Crystal record: Ge2AlGa3O8 (P1)

Ge2AlGa3O8 was derived from GeGa2O4 (Ama2; itself a constructed crystal) by replacing 25% of the Ga by Al in an ordered pattern.

r2SCAN: meta-GGA DFT (our DFT code), gave the structure
HSE06: hybrid DFT (VASP), at the r2SCAN geometry
PBEsol: plane-wave DFT (our DFT code), relaxed for itself

Computing times, on virtual CPUs of a shared Intel Xeon server
Method | k-points | One run
r2SCAN (our DFT code) | 3×6×6 | 3.2 min on 2 CPUs
PBEsol (our DFT code) | 3×6×6 | 4.3 min on 1 CPU
HSE06 (VASP) | 2×3×3 | not given
One run is the wall time to compute the 14-atom cell from scratch, at fixed geometry with those k-points, plus any analysis of its bands, orbitals and charges, which differs between methods.

The crystal is triclinic (P1). Its primitive cell in POSCAR format:
Ge2AlGa3O8
1.0
8.2373 0.0015 0.0141
-0.0077 2.5169 -4.8675
0.0086 2.533 4.8761
O Al Ga Ge
8 1 3 2
Direct
0.0021 0.9109 0.9209
0.495 0.8795 0.879
0.2437 0.6361 0.0171
0.7517 0.0133 0.6351
0.0813 0.1404 0.5414
0.9235 0.5612 0.1518
0.4224 0.163 0.5526
0.5772 0.5526 0.1594
0.0529 0.8297 0.1666
0.9531 0.1664 0.8337
0.4466 0.8317 0.1653
0.5503 0.1637 0.8309
0.2477 0.4315 0.5924
0.7524 0.5901 0.424

Band gap (eV): r2SCAN gives 3.92, HSE06 gives 4.70, PBEsol gives 3.38
Formation energy (eV/atom): r2SCAN gives −1.972, PBEsol gives −1.846
Volume per atom (Å³): r2SCAN gives 14.48, PBEsol gives 14.36
Mean static permittivity: r2SCAN gives 8.6, PBEsol gives 10.1
Bulk modulus (GPa): PBEsol gives 47
Harmonic-mean electron mass (m_e): r2SCAN gives 1.324

In r2SCAN the gap is indirect; the valence edge is mainly O p and Ge s.

At 0 K, r2SCAN finds no imaginary vibration at the zone centre.